Relaxed surfaces of Ba8Ti6O21 (P4/nmm)

Miller indices refer to the conventional cell with roughly a = 5.6 Å, c = 30.4 Å. A slab's termination, or an adsorbate's site, needn't be the most stable one. Unless it was free, the lattice is the bulk crystal's, which may come from another functional.

A (211) slab (80 Ba, 210 O and 60 Ti atoms), relaxed in r2SCAN+rVV10+U with the first 156 atoms held:
350
Lattice="12.5597 0 0 -5.0239 30.5657 0 0 0 29.9711" pbc="T T F"
O -3.14 27.078 12.191
Ba 3.14 27.126 12.187
O 3.768 2.624 12.317
O 10.048 2.624 12.317
Ti 5.652 10.677 12.283
Ti -3.14 25.185 12.347
Ba -0.628 8.67 12.448
O 5.652 8.742 12.442
O -3.14 23.063 12.522
Ba 3.14 23.134 12.516
Ti 5.652 6.62 12.617
O -1.256 29.18 12.648
O 5.024 29.18 12.647
Ti -3.14 21.128 12.681
Ba -0.628 4.678 12.778
O 5.652 4.727 12.774
Ba 3.14 19.22 12.839
Ti 5.652 2.601 12.949
O 1.256 10.755 12.906
O 7.537 10.755 12.907
O 9.42 19.043 12.853
O 3.14 16.683 13.048
O -1.255 25.171 12.978
O 5.024 25.171 12.978
O 5.652 0.716 13.104
Ba 11.932 0.671 13.108
Ba 9.42 16.267 13.082
O 1.256 6.737 13.237
O 7.536 6.737 13.238
O 3.14 15.224 13.168
O -1.255 21.152 13.31
O 5.024 21.152 13.308
Ti 0.628 29.156 13.28
Ba 3.14 12.687 13.377
O 9.42 12.742 13.373
Ba 6.908 27.23 13.438
O 0.628 27.272 13.435
Ti 9.42 10.888 13.526
O 1.256 2.727 13.568
O 7.536 2.727 13.569
Ti 0.628 25.149 13.61
O 9.42 8.742 13.703
Ba 3.14 8.773 13.7
Ba 6.908 23.237 13.768
O 0.628 23.268 13.765
Ti 9.42 6.862 13.858
Ti 0.628 21.123 13.942
O -3.768 29.283 13.899
O 2.512 29.283 13.899
O 9.42 4.739 14.033
Ba 3.14 4.781 14.029
O 0.628 19.269 14.095
Ba 6.908 19.323 14.09
Ti 9.42 2.855 14.188
O -1.257 10.858 14.158
O 5.024 10.859 14.159
O -3.768 25.274 14.23
O 2.511 25.274 14.23
O 6.908 16.786 14.3
O 9.42 0.73 14.363
Ba 3.14 0.774 14.36
O 6.908 15.327 14.42
Ba 0.628 15.744 14.386
O 5.024 6.84 14.49
O 11.303 6.84 14.489
Ti 4.396 29.41 14.519
Ba 6.908 12.791 14.629
O 0.628 12.968 14.614
O 2.511 21.255 14.561
O 8.791 21.256 14.562
Ba -1.884 27.333 14.69
O 4.396 27.284 14.694
O 5.024 2.83 14.82
O 11.303 2.83 14.82
Ti 0.628 10.883 14.786
O 0.628 8.948 14.946
Ti 4.396 25.391 14.85
Ba 6.908 8.877 14.952
Ba -1.884 23.34 15.019
O 4.396 23.269 15.025
Ti 0.628 6.826 15.121
Ti 4.396 21.334 15.185
O 0 29.387 15.151
O 6.28 29.387 15.151
O 0.628 4.933 15.277
Ba 6.908 4.884 15.281
Ba -1.884 19.426 15.342
O 2.513 10.962 15.41
O 8.792 10.962 15.409
O 4.396 19.249 15.357
Ti 0.628 2.807 15.452
O 0 25.377 15.481
O 6.28 25.377 15.482
O 0.628 0.922 15.608
Ba 6.908 0.877 15.611
Ba 4.396 16.473 15.586
O -1.884 16.89 15.551
O 2.512 6.943 15.742
O 8.792 6.943 15.741
O -1.884 15.431 15.672
O 0 21.359 15.812
O 6.281 21.359 15.813
Ti -4.396 29.362 15.783
Ba -1.884 12.894 15.881
O 4.396 12.949 15.876
Ba 1.884 27.436 15.942
O -4.396 27.478 15.938
Ti 4.396 11.094 16.029
O 2.512 2.934 16.072
O 8.792 2.934 16.072
Ti 8.164 25.355 16.113
O 4.396 8.949 16.206
Ba 10.676 8.98 16.204
Ba 1.884 23.444 16.271
O 8.164 23.475 16.268
Ti 4.396 7.068 16.361
Ti 8.164 21.329 16.445
O -2.512 29.49 16.403
O 3.768 29.49 16.403
O 4.396 4.945 16.536
Ba 10.676 4.987 16.533
Ba 1.884 19.53 16.594
O 8.164 19.475 16.598
Ti 4.396 3.061 16.692
O 0 11.065 16.663
O 6.279 11.065 16.661
O -2.512 25.48 16.733
O 3.768 25.48 16.734
O 1.884 16.993 16.803
O 4.396 0.936 16.867
Ba 10.676 0.981 16.863
O 1.884 15.534 16.923
Ba 8.164 15.95 16.889
O 0 7.047 16.994
O 6.279 7.047 16.993
Ti -0.628 29.616 17.022
Ba 1.884 12.997 17.132
O 8.164 13.174 17.118
O -2.513 21.462 17.064
O 3.768 21.462 17.066
O -0.628 27.49 17.198
Ba 5.652 27.539 17.194
O 0 3.037 17.324
O 6.28 3.037 17.324
Ti 8.164 11.09 17.29
O 8.164 9.154 17.449
Ti -0.628 25.597 17.354
Ba 1.884 9.083 17.455
O -0.628 23.476 17.529
Ba 5.652 23.547 17.523
Ti 8.164 7.033 17.624
Ti -0.628 21.54 17.688
O 1.256 29.593 17.654
O 7.536 29.593 17.654
Ba 1.884 5.091 17.784
O 8.164 5.14 17.78
O 5.39 10.181 7.867
O 5.282 6.274 8.252
O -1.029 6.424 8.408
Ba 0.609 12.407 8.472
Ba 0.761 8.218 8.598
Ti 6.967 10.412 8.643
O 7.035 12.204 8.562
O 11.6 2.235 8.654
O 7.038 8.243 8.714
O 0.991 28.362 8.774
O 6.835 4.137 8.861
Ba 0.614 4.317 8.936
Ti 6.892 6.419 8.933
O 0.327 14.745 8.9
O 8.982 10.193 8.994
O 0.917 25.509 8.989
O 6.627 0.643 9.064
O 2.366 10.451 9.155
Ba 0.712 0.38 9.399
Ti 7.151 2.455 9.39
O 6.509 24.881 9.359
O 8.857 6.323 9.494
O 2.38 6.416 9.517
Ba 4.504 12.457 9.457
Ba -1.895 15.257 9.562
Ti 2.008 29.416 9.592
Ba 4.398 8.44 9.669
O -0.488 10.157 9.667
O -1.901 12.654 9.671
O 6.484 20.831 9.687
O 2.489 2.392 9.842
Ti 10.421 10.857 9.835
O 1.209 19.539 9.77
O 1.565 22.757 9.78
Ba -4.394 26.791 9.769
O 8.855 2.364 9.853
Ti 10.647 6.142 9.936
Ba 8.069 22.898 10.04
Ti 1.954 24.6 9.958
Ba 4.348 4.565 10.137
O 4.206 14.855 10.093
O 3.806 29.038 10.072
Ti 10.796 2.311 10.211
O 10.823 4.371 10.242
O -2.511 28.946 10.189
Ti 1.988 21 10.296
O 6.36 10.438 10.436
Ba 8.124 19.066 10.401
O 3.723 25.034 10.396
O 10.793 0.388 10.542
O -2.574 24.97 10.535
Ba 4.294 0.492 10.595
Ba 1.928 15.533 10.564
Ba -0.559 27.017 10.588
O 6.332 6.473 10.739
O 8.353 16.57 10.692
O -0.034 6.616 10.783
O 1.669 12.458 10.815
O 3.721 20.858 10.804
Ti 2.06 10.581 10.949
Ba 7.987 12.664 10.942
O -2.512 20.917 10.866
Ti 5.608 24.899 10.882
O 5.687 27.147 10.861
Ti 5.561 28.987 10.898
O 6.274 2.531 11.031
O 8.258 15.148 10.996
O 0.044 2.462 11.086
O 1.822 8.609 11.139
Ba 8.155 8.524 11.204
Ba -0.825 23.055 11.215
O 7.52 29.045 11.188
Ti 1.849 6.608 11.282
Ti 5.66 20.873 11.258
O 5.646 23.051 11.253
O 1.272 29.209 11.348
O 1.852 4.564 11.478
Ti 1.879 2.631 11.609
Ba 8.253 4.591 11.561
O 3.78 10.648 11.566
O 10.047 10.619 11.627
Ba -0.686 19.147 11.571
O 5.738 19.018 11.65
O 1.232 25.033 11.67
O 1.882 0.51 11.824
Ba 5.659 15.896 11.751
O -0.657 16.6 11.828
O 7.545 25.096 11.771
Ba 8.267 0.651 11.941
O 3.799 6.642 11.939
Ti -3.088 29.124 11.938
O 10.052 6.669 11.96
O 1.213 21.084 12.014
O 5.634 12.587 12.072
O -0.731 15.16 12.079
O 7.559 21.069 12.1
Ba -0.576 12.643 12.242
Ba 5.6 19.574 17.729
O 10.025 11.149 17.872
O 5.755 17.057 17.892
O -0.61 19.63 17.899
Ba 1.781 1 18.03
Ti 8.112 3.094 18.033
O 3.811 11.133 17.957
O 7.532 25.548 18.011
O 1.225 25.576 18.033
O 8.166 1.141 18.147
O 5.681 15.617 18.143
O 10.038 7.121 18.2
Ba -0.635 16.321 18.221
O 3.792 7.184 18.301
O -0.714 13.199 18.321
O 7.537 21.598 18.344
Ba 5.71 13.07 18.4
O 1.244 21.569 18.405
Ba -3.229 27.627 18.41
Ti 3.145 29.586 18.362
O 3.172 27.653 18.494
O 3.752 3.008 18.623
O -0.622 9.166 18.718
Ti -0.636 11.344 18.713
Ti 3.175 25.61 18.689
O 10.064 3.172 18.783
Ba 5.849 9.162 18.756
O 3.202 23.608 18.832
Ba -3.131 23.693 18.767
O -1.25 29.687 18.94
O 4.98 29.755 18.885
O 9.325 17.069 18.975
Ba -2.963 19.553 19.029
Ti 2.964 21.636 19.022
Ti 12.023 3.23 19.073
O -0.663 5.07 19.11
Ti -0.584 7.318 19.089
O 7.536 11.3 19.105
O 1.303 11.36 19.167
O 3.355 19.759 19.156
O 5.058 25.601 19.188
O -1.308 25.744 19.232
O 9.23 15.647 19.28
Ba 5.754 1.16 19.377
O 11.814 1.264 19.429
Ba 5.583 5.2 19.383
O 7.598 7.247 19.436
Ba 3.095 16.684 19.407
O -1.336 21.78 19.535
O 1.301 7.183 19.576
Ba 9.459 13.151 19.57
Ti 3.036 11.217 19.675
O 6.761 27.846 19.729
O 7.535 3.271 19.782
Ba 0.676 27.652 19.834
Ti 6.787 29.906 19.76
O 1.218 3.179 19.899
Ba 9.514 9.319 19.931
O 0.818 17.362 19.878
Ti 3.069 7.617 20.014
Ti 6.937 26.075 20.035
Ti 7.162 21.36 20.136
O 2.535 29.826 20.13
O -3.832 29.853 20.118
Ba 9.418 5.427 20.202
O 3.458 9.461 20.191
O 3.815 12.678 20.201
O -1.46 11.386 20.284
O 6.925 19.563 20.3
O 5.512 22.061 20.304
Ba 0.626 23.777 20.302
Ti 3.016 2.801 20.379
Ba 6.919 16.961 20.409
Ba 0.52 19.76 20.514
O 2.644 25.801 20.454
O -3.833 25.894 20.477
Ba 9.336 1.271 20.573
O 11.075 7.336 20.612
Ti -2.127 29.762 20.581
O 2.657 21.766 20.816
O 3.421 1.008 20.907
O 4.106 6.708 20.982
O 8.602 22.024 20.977
Ti -1.869 25.798 21.038
Ba 4.41 27.9 21.035
O 4.697 17.472 21.072
O -1.811 28.081 21.11
O 4.033 3.855 21.197
Ti -1.943 21.806 21.328
O -2.014 23.974 21.257
O 5.983 29.983 21.317
O -2.011 20.013 21.409
Ba 4.263 23.999 21.373
Ba 4.414 19.81 21.499
O 6.053 25.793 21.563
O -0.259 25.943 21.719
O -0.366 22.037 22.104

A (212) slab (80 Ba, 210 O and 60 Ti atoms), relaxed in r2SCAN+rVV10+U with the first 136 atoms held:
350
Lattice="12.5597 0 0 2.5119 30.8738 0 0 0 29.1933" pbc="T T F"
O 11.932 20.437 12.233
Ba 5.652 20.612 12.204
Ti 8.164 12.052 12.343
Ti 4.396 4.002 12.398
O 6.279 7.998 12.375
O 12.559 7.998 12.376
O 5.024 30.728 12.445
O 11.304 30.728 12.446
O 7.536 22.576 12.516
O 13.817 22.576 12.517
Ti 3.14 26.584 12.493
O 5.652 18.101 12.619
O 4.396 1.897 12.745
Ba 10.676 1.942 12.738
Ba 1.884 10.065 12.671
O 8.164 10.136 12.659
Ba 11.932 17.688 12.687
O 3.14 24.722 12.8
Ba 9.42 24.691 12.805
O 5.652 16.656 12.857
O 6.28 4.028 13.03
O 12.56 4.028 13.03
Ti 8.164 8.035 13.006
O 3.768 12.181 12.958
O 10.049 12.181 12.959
Ti 4.396 0.031 13.053
Ti 3.14 22.598 13.15
O 5.023 26.759 13.1
O 11.304 26.759 13.101
Ba 1.884 6.113 13.323
O 8.164 6.161 13.315
Ba 5.652 14.145 13.271
O 11.932 14.199 13.262
Ba 9.42 20.817 13.444
O 6.908 28.8 13.4
Ba 13.188 28.848 13.392
O 3.14 20.762 13.453
O 3.768 8.202 13.614
O 10.048 8.203 13.615
Ti 11.932 12.363 13.565
O 6.28 0.059 13.685
O 12.56 0.059 13.684
Ti 8.164 4.057 13.662
Ti 6.908 26.926 13.709
O 5.023 22.78 13.756
O 11.303 22.781 13.757
O 11.932 10.239 13.915
Ba 5.652 10.27 13.91
O 9.42 18.305 13.858
Ba 1.884 2.146 13.977
O 8.164 2.19 13.97
Ba 3.14 17.273 14.028
Ba 13.188 24.896 14.044
O 9.42 16.861 14.096
O 6.908 24.825 14.056
Ti 11.932 8.377 14.222
O 1.255 12.385 14.197
O 7.535 12.385 14.199
Ti 8.164 0.086 14.317
O 3.768 4.233 14.269
O 10.048 4.233 14.269
O 2.512 26.963 14.339
O 8.792 26.963 14.34
Ti 6.908 22.909 14.371
Ba 9.42 14.349 14.51
O 3.14 14.524 14.481
Ba 5.652 6.317 14.562
O 11.932 6.276 14.569
Ba 4.396 29.053 14.631
O 10.676 29.094 14.624
O 6.908 20.846 14.712
Ba 13.188 21.021 14.683
Ti 3.14 12.461 14.822
O 3.768 0.263 14.924
O 10.047 0.263 14.924
Ti 11.932 4.41 14.877
O 1.255 8.407 14.854
O 7.536 8.407 14.854
O 2.512 22.985 14.995
O 8.793 22.985 14.996
Ti 10.676 26.993 14.971
O 3.14 10.545 15.138
Ba 9.42 10.474 15.149
O 13.188 18.509 15.097
O 11.932 2.306 15.224
Ba 5.652 2.35 15.216
Ba 6.908 18.097 15.165
O 13.188 17.065 15.335
Ba 4.396 25.1 15.283
O 10.676 25.131 15.278
O 5.025 12.59 15.437
O 11.304 12.589 15.436
Ti 11.932 0.44 15.531
O 1.256 4.437 15.508
O 7.536 4.437 15.509
Ti 3.14 8.444 15.484
Ti 10.676 23.007 15.628
O 6.28 27.168 15.579
O 12.559 27.167 15.578
O 6.908 14.608 15.741
Ba 13.188 14.553 15.75
Ba 9.42 6.522 15.801
O 3.14 6.57 15.793
Ba 4.396 21.225 15.922
O 10.676 21.171 15.931
O 14.444 29.209 15.878
Ba 8.164 29.257 15.87
Ti 6.908 12.772 16.043
Ti 3.14 4.465 16.14
O 5.024 8.611 16.093
O 11.304 8.611 16.093
O 1.256 0.468 16.163
O 7.536 0.468 16.163
O 6.279 23.189 16.236
O 12.559 23.189 16.234
Ti 14.444 27.335 16.188
O 4.396 18.714 16.336
O 3.14 2.599 16.448
O 6.908 10.648 16.394
Ba 13.188 10.679 16.389
Ba 9.42 2.555 16.455
Ba 10.676 17.682 16.507
O 14.444 25.234 16.534
Ba 8.164 25.305 16.522
O 4.396 17.269 16.575
O 5.024 4.642 16.748
O 11.304 4.642 16.748
Ti 6.908 8.786 16.701
O 2.512 12.794 16.677
O 8.791 12.794 16.676
Ti 3.14 0.495 16.795
Ti 14.444 23.318 16.85
O 3.768 27.372 16.818
O 10.048 27.372 16.817
Ba 4.396 14.758 16.989
O 10.676 14.933 16.96
O 4.89 7.936 7.147
O 7.934 11.399 7.982
O 3.954 3.182 8.158
Ti 5.864 7.001 8.22
O 5.658 5.193 8.328
O 9.147 25.958 8.294
Ba 3.158 13.617 8.436
Ba 10.655 28.044 8.435
O 7.647 7.398 8.577
O 9.599 13.429 8.593
O 3.358 22.671 8.583
Ba 3.411 9.452 8.666
Ti 9.511 11.659 8.707
O 2.852 15.96 8.697
O 7.999 28.95 8.745
Ti 5.564 3.256 8.782
O 12.731 30.026 8.791
O 5.671 1.314 8.902
O 9.01 21.942 8.896
Ba 11.949 1.259 9.015
O 9.496 9.311 9.02
Ba 10.675 23.977 9.036
O 11.529 11.336 9.078
O 7.642 3.377 9.283
O 4.893 11.544 9.259
Ba 13.162 16.439 9.29
O 1.236 3.301 9.414
Ba 2.998 5.265 9.4
Ti 9.398 7.57 9.373
Ba 7.031 13.743 9.406
O 12.543 26.184 9.377
O 6.495 26.248 9.516
Ti 8.399 30.45 9.509
O 9.458 5.438 9.63
O 13.175 13.862 9.603
Ti 4.46 21.78 9.571
Ba 10.581 20.225 9.727
Ba 14.474 28.163 9.718
O 11.352 7.575 9.77
Ba 7 9.84 9.849
O 2.095 11.445 9.793
O 6.694 16.184 9.789
O 4.154 20 9.82
O 5.058 7.574 9.863
Ti 12.967 12.075 9.883
Ti 8.209 25.946 9.853
O 10.141 30.235 9.949
Ti 9.312 3.593 9.993
O 6.254 22.198 9.962
O 3.726 30.354 9.976
Ba 4.466 17.257 10.073
O 12.531 22.107 10.07
Ba 3.062 1.53 10.16
O 9.543 1.559 10.161
O 1.985 8.02 10.207
Ba 14.494 24.221 10.23
O 10.846 17.812 10.283
Ti 8.119 22.119 10.43
O 8.288 24.198 10.357
Ti 12.077 30.414 10.425
O 11.286 3.525 10.477
O 8.899 11.695 10.517
O 5.106 3.601 10.572
Ti 12.933 7.381 10.637
O 10.048 26.502 10.62
O 4.221 13.674 10.748
O 10.739 16.427 10.709
O 3.646 26.396 10.716
Ba 6.955 5.633 10.828
Ba 5.658 28.332 10.751
O 0.681 5.636 10.87
Ba 10.523 13.976 10.909
O 12.005 28.455 10.88
Ti 0.53 3.582 11.035
Ti 4.543 11.881 11.017
O 8.243 20.299 11.008
Ba 1.812 20.414 10.987
O 8.792 7.77 11.125
Ti 11.984 26.408 11.13
O 7.51 30.486 11.16
O 13.849 30.553 11.199
O 3.762 22.391 11.258
O 10.097 22.358 11.304
O 4.269 9.754 11.355
Ba 10.632 9.896 11.421
Ba 8.149 17.301 11.391
O 1.801 17.917 11.438
O 0.624 1.736 11.506
Ba 7.015 1.718 11.514
Ba 5.681 24.517 11.453
O 11.925 24.485 11.482
O 6.272 11.906 11.634
O 12.57 11.927 11.686
O 2.64 3.821 11.764
O 8.779 3.827 11.775
Ti 4.584 7.937 11.77
O 1.71 16.511 11.82
Ti 11.896 22.41 11.809
Ti 3.187 30.543 11.759
O 7.569 26.596 11.903
O 13.786 26.574 11.877
O 4.34 5.972 11.998
O 8.11 13.923 11.959
Ba 10.643 5.8 12.107
O 3.137 28.684 12.147
Ba 1.952 14.035 12.151
Ba 9.501 28.615 12.182
O 6.911 6.686 17.046
Ba 13.107 6.755 17.011
Ba 8.096 21.335 17.042
Ba 11.964 29.57 17.087
O 1.937 21.447 17.234
O 5.708 29.398 17.196
O 2.479 8.774 17.29
O 8.821 8.796 17.316
O 4.895 0.675 17.43
O 11.316 0.67 17.418
Ti 6.861 4.827 17.434
Ti 10.712 12.96 17.385
O 8.337 18.859 17.373
Ti 5.464 27.433 17.424
O 10.037 23.443 17.507
O 3.776 23.464 17.559
Ba 0.52 2.778 17.679
O 6.912 2.76 17.687
Ba 4.367 10.853 17.74
O 10.682 10.885 17.712
O 8.247 17.453 17.756
Ba 1.898 18.069 17.802
Ba 11.976 25.474 17.772
O 5.779 25.616 17.838
O 6.286 12.979 17.936
O 12.51 13.012 17.89
O 8.758 4.817 17.994
O 2.538 4.884 18.033
Ti 10.623 8.962 18.063
O 13.815 27.6 18.068
Ti 7.006 0.914 18.158
Ba 8.236 14.956 18.206
O 1.805 15.071 18.185
Ti 5.505 23.489 18.176
O 10.602 6.915 18.313
Ba 12.085 21.394 18.285
O 9.366 29.734 18.323
Ba 4.389 7.038 18.443
O 5.826 21.696 18.445
Ba 3.093 29.737 18.366
O 6.402 8.974 18.478
O 11.868 18.943 18.484
O 2.429 0.895 18.621
O 12.559 8.868 18.573
Ti 9.674 27.99 18.556
O 8.809 0.971 18.716
O 13.708 23.675 18.676
Ti 10.531 4.956 18.768
O 1.759 11.172 18.836
Ti 1.928 13.251 18.763
O 11.762 17.558 18.91
O 10.553 2.937 19.032
Ba 4.474 2.966 19.033
Ba 8.114 11.149 18.964
O 8.063 27.35 18.987
O 10.077 13.263 19.123
Ba 5.582 18.113 19.121
Ti 10.784 0.903 19.2
O 6.322 5.016 19.217
O 12.466 5.135 19.244
O 3.793 13.172 19.231
Ti 1.839 9.424 19.34
Ti 9.64 23.295 19.31
Ba 3.048 25.53 19.344
O 4.99 27.796 19.331
O 5.894 15.37 19.374
O 3.353 19.186 19.404
O 7.953 23.925 19.401
O 11.256 27.795 19.423
Ba 8.133 7.207 19.475
Ba 12.026 15.145 19.467
Ti 5.588 13.59 19.623
O 9.432 21.508 19.591
O 13.149 29.932 19.563
Ti 1.649 4.92 19.684
O 3.553 9.122 19.678
O 6.3 1.196 19.779
O 10.064 9.186 19.817
Ba 3.017 21.627 19.787
Ti 13.21 27.8 19.82
Ba 7.049 30.105 19.793
O 12.453 1.12 19.91
Ba 9.445 18.931 19.903
O 5.154 23.826 19.934
O 11.079 24.034 20.115
Ba 8.146 3.238 20.178
Ba 11.933 11.393 20.157
O 13.112 26.059 20.173
O 1.865 3.183 20.291
O 13.597 13.428 20.297
Ti 1.972 1.24 20.412
O 9.876 5.344 20.403
O 2.049 6.42 20.449
O 7.196 19.41 20.496
Ti 13.097 23.711 20.486
Ba 6.636 25.918 20.528
O 6.689 12.699 20.61
O 13.009 21.941 20.601
O 2.4 27.972 20.617
Ba 11.953 7.326 20.759
Ba 6.889 21.753 20.757
O 0.901 9.412 20.899
O 4.39 30.177 20.865
O 3.581 1.314 21.036
Ti 4.184 28.369 20.973
O 2.114 23.971 21.211
O 5.158 27.434 22.047

A (111) slab (48 Ba, 126 O and 36 Ti atoms), relaxed in r2SCAN+rVV10+U with the first 74 atoms held:
210
Lattice="7.9434 0 0 3.9717 30.7201 0 0 0 27.6151" pbc="T T F"
Ba 3.972 14.022 11.798
Ba 5.958 29.693 11.838
Ba 9.929 29.693 11.838
Ba 7.943 14.644 11.879
O 3.972 0.968 12.099
O 7.943 0.968 12.098
O 7.943 17.407 12.239
O 3.972 17.529 12.255
Ba 1.986 2.96 12.358
Ba 5.958 2.96 12.358
Ti 3.972 19.374 12.496
O 5.956 19.454 12.506
Ti 7.943 19.481 12.51
O 9.93 19.454 12.506
O 3.972 4.957 12.619
O 7.943 4.957 12.618
O 7.943 21.406 12.761
O 3.972 21.508 12.774
Ba 1.986 6.932 12.876
Ba 5.958 6.932 12.876
Ti 3.972 23.379 13.018
O 5.957 23.452 13.027
Ti 7.943 23.517 13.036
O 9.93 23.452 13.027
O 3.972 8.955 13.141
O 7.943 8.955 13.139
O 7.943 25.401 13.281
O 3.972 25.491 13.293
Ba 1.986 10.826 13.384
Ba 5.958 10.826 13.384
Ti 3.972 27.366 13.538
O 5.957 27.442 13.548
O 9.93 27.442 13.548
Ti 7.943 27.516 13.557
O 1.986 13.35 13.713
O 5.958 13.35 13.713
O 7.943 29.392 13.802
O 3.972 29.481 13.813
O 1.986 14.802 13.902
O 5.958 14.802 13.902
Ti 7.943 0.636 14.058
O 1.986 0.711 14.068
O 5.957 0.711 14.068
Ti 3.972 0.787 14.077
Ba 5.958 17.326 14.231
Ba 9.929 17.326 14.231
O 3.972 2.661 14.322
O 7.943 2.752 14.334
O 3.972 19.197 14.474
O 7.943 19.197 14.476
Ti 7.943 4.635 14.579
O 1.986 4.7 14.588
O 5.957 4.7 14.588
Ti 3.972 4.773 14.597
Ba 5.958 21.22 14.739
Ba 9.929 21.22 14.739
O 3.972 6.645 14.841
O 7.943 6.746 14.855
O 3.972 23.196 14.996
O 7.943 23.195 14.997
O 1.987 8.699 15.109
O 5.956 8.699 15.109
Ti 7.943 8.672 15.106
Ti 3.972 8.779 15.12
Ba 5.958 25.193 15.257
Ba 9.929 25.193 15.257
O 3.972 10.624 15.36
O 7.943 10.746 15.376
O 3.972 27.185 15.516
O 7.943 27.185 15.517
Ba 7.943 13.508 15.736
Ba 3.972 14.131 15.817
Ba 5.958 29.18 15.777
Ba 9.929 29.18 15.777
Ba 9.9 30.32 7.972
O 4.083 1.568 8.209
O 7.816 1.567 8.204
Ba 3.979 15.496 8.309
O 7.898 18.252 8.346
Ba 1.976 3.317 8.421
Ba 5.952 3.442 8.497
O 3.945 18.008 8.481
O 5.84 20.057 8.548
Ti 8.03 19.976 8.636
O 9.919 20.059 8.554
O 3.957 5.507 8.693
O 7.951 5.505 8.69
Ti 4.017 19.911 8.694
O 3.927 22.076 8.829
O 7.895 22.106 8.77
Ba 1.977 7.375 8.983
Ba 5.963 7.385 8.997
O 5.87 24.042 9.041
O 9.854 24.042 9.039
O 3.972 9.52 9.204
O 7.941 9.481 9.188
Ti 4.042 23.871 9.156
Ti 8.02 23.895 9.15
O 7.899 26.035 9.32
O 3.927 26.067 9.318
O 9.836 28.065 9.36
Ba 1.977 11.298 9.562
Ba 5.966 11.302 9.567
O 5.924 27.99 9.584
O 2.265 13.875 9.702
O 5.7 13.878 9.717
Ti 4.066 27.84 9.698
Ti 7.95 27.821 9.696
O 3.893 29.927 9.733
O 7.952 29.944 9.757
Ti 3.912 1.093 9.975
Ti 7.966 1.096 9.967
O 5.953 1.203 10.126
O 1.973 1.284 10.113
O 2.191 15.266 10.181
O 5.756 15.272 10.191
Ba 6.044 17.857 10.246
O 3.954 3.285 10.349
O 7.947 3.285 10.346
Ba 9.866 17.846 10.263
Ti 3.957 5.138 10.543
Ti 7.953 5.148 10.546
O 3.964 19.778 10.535
O 7.945 19.787 10.518
O 1.984 5.257 10.614
O 5.952 5.251 10.605
Ba 5.978 21.744 10.738
Ba 9.936 21.748 10.752
O 3.968 7.282 10.856
O 7.942 7.264 10.86
O 3.962 23.747 11.02
O 7.938 23.721 11.009
O 1.99 9.221 11.137
Ti 3.97 9.176 11.083
O 5.951 9.22 11.138
Ti 7.944 9.196 11.083
Ba 9.943 25.69 11.242
O 7.943 11.203 11.333
Ba 5.965 25.67 11.259
O 3.97 11.278 11.367
O 3.943 27.715 11.535
O 7.97 27.685 11.533
O 4 0.438 16.08
O 7.917 0.467 16.083
O 3.973 16.874 16.248
O 7.944 16.95 16.282
Ba 1.979 2.483 16.356
Ba 5.944 2.462 16.373
O 5.954 18.931 16.478
O 9.935 18.933 16.477
Ti 3.973 18.977 16.533
Ti 7.943 18.957 16.532
O 3.981 4.406 16.595
O 7.949 4.432 16.607
O 3.975 20.87 16.759
O 7.945 20.889 16.755
Ba 1.965 6.409 16.877
Ba 5.951 6.404 16.863
O 5.959 22.895 17.001
O 9.935 22.901 17.01
O 3.979 8.375 17.08
O 7.942 8.366 17.097
Ti 3.986 23.015 17.072
Ti 7.934 23.004 17.069
O 3.99 24.867 17.266
O 7.939 24.868 17.269
Ba 1.899 10.296 17.369
Ba 6.021 10.307 17.352
O 2.187 12.881 17.424
O 5.752 12.887 17.434
O 5.971 26.868 17.502
O 9.934 26.949 17.489
Ti 4.031 27.06 17.64
Ti 7.92 27.057 17.648
Ti 3.877 0.313 17.918
Ti 7.936 0.332 17.919
O 2.243 14.275 17.898
O 5.678 14.278 17.914
O 3.963 28.929 17.859
O 8.022 28.946 17.882
O 2.019 0.163 18.031
Ba 9.92 16.851 18.048
Ba 5.966 16.855 18.053
O 6.051 0.088 18.255
O 4.017 2.085 18.297
O 7.988 2.117 18.295
O 3.971 18.633 18.411
O 7.946 18.672 18.427
Ti 3.901 4.282 18.459
Ti 7.866 4.257 18.465
O 2.074 4.111 18.574
O 6.033 4.11 18.576
Ba 5.966 20.777 18.632
Ba 9.924 20.768 18.618
O 7.992 6.046 18.845
O 4.017 6.077 18.786
Ti 3.926 8.242 18.921
O 3.986 22.646 18.923
O 7.935 22.648 18.925
Ti 7.857 8.176 18.98
O 2.103 8.096 19.067
O 5.968 8.094 19.061
O 3.999 10.145 19.134
Ba 9.935 24.711 19.118
Ba 5.967 24.836 19.194
O 7.989 9.9 19.269
Ba 3.964 12.657 19.306
O 3.861 26.584 19.406
O 8.071 26.586 19.411
Ba 9.959 28.553 19.644
